Relaxed crystal structures

RbFe2S3 (Cmcm), relaxed in PBE:
{"group": "Cmcm", "cell": {"a": 9.318, "b": 11.737, "c": 5.301}, "sites": [["Rb", "4c", 0, 0.1753, 0.25], ["Fe", "8e", 0.3588, 0, 0], ["S", "4c", 0, 0.608, 0.25], ["S", "8g", 0.2283, 0.8958, 0.25]]}

FePCl8 (F-43m), relaxed in PBE:
{"group": "F-43m", "cell": {"a": 11.315}, "sites": [["Fe", "4a", 0, 0, 0], ["P", "4b", 0.5, 0.5, 0.5], ["Cl", "16e", 0.1128, 0.1128, 0.1128], ["Cl", "16e", 0.5998, 0.5998, 0.5998]]}

FePBr8 (F-43m), relaxed in PBE:
{"group": "F-43m", "cell": {"a": 12.133}, "sites": [["Fe", "4a", 0, 0, 0], ["P", "4b", 0.5, 0.5, 0.5], ["Br", "16e", 0.1123, 0.1123, 0.1123], ["Br", "16e", 0.6018, 0.6018, 0.6018]]}

FeTeCl7 (R3m), relaxed in PBE:
{"group": "R3m", "cell": {"a": 7.75, "c": 19.939}, "sites": [["Fe", "3a", 0, 0, 0], ["Te", "3a", 0, 0, 0.3817], ["Cl", "3a", 0, 0, 0.1076], ["Cl", "9b", 0.1485, 0.8515, 0.4441], ["Cl", "9b", 0.1549, 0.8451, 0.9586]]}

FeTeI7 (R3m), relaxed in PBE:
{"group": "R3m", "cell": {"a": 8.547, "c": 22.519}, "sites": [["Fe", "3a", 0, 0, 0], ["Te", "3a", 0, 0, 0.3888], ["I", "3a", 0, 0, 0.11], ["I", "9b", 0.1619, 0.8381, 0.4516], ["I", "9b", 0.1626, 0.8374, 0.9579]]}

CsFeSbI7 (R3m), relaxed in PBE:
{"group": "R3m", "cell": {"a": 8.789, "c": 22.173}, "sites": [["Fe", "3a", 0, 0, 0], ["Sb", "3a", 0, 0, 0.394], ["Cs", "3a", 0, 0, 0.6154], ["I", "3a", 0, 0, 0.1119], ["I", "9b", 0.1593, 0.8407, 0.459], ["I", "9b", 0.1584, 0.8416, 0.9575]]}

CsLaFeI7 (R3m), relaxed in PBE:
{"group": "R3m", "cell": {"a": 8.838, "c": 22.218}, "sites": [["Fe", "3a", 0, 0, 0], ["La", "3a", 0, 0, 0.3906], ["Cs", "3a", 0, 0, 0.65], ["I", "3a", 0, 0, 0.1106], ["I", "9b", 0.1718, 0.8282, 0.4574], ["I", "9b", 0.1596, 0.8404, 0.9575]]}

CsBiFeI7 (R3m), relaxed in PBE:
{"group": "R3m", "cell": {"a": 8.771, "c": 22.506}, "sites": [["Fe", "3a", 0, 0, 0], ["Bi", "3a", 0, 0, 0.3937], ["Cs", "3a", 0, 0, 0.6071], ["I", "3a", 0, 0, 0.1098], ["I", "9b", 0.1643, 0.8357, 0.4597], ["I", "9b", 0.1591, 0.8409, 0.9578]]}
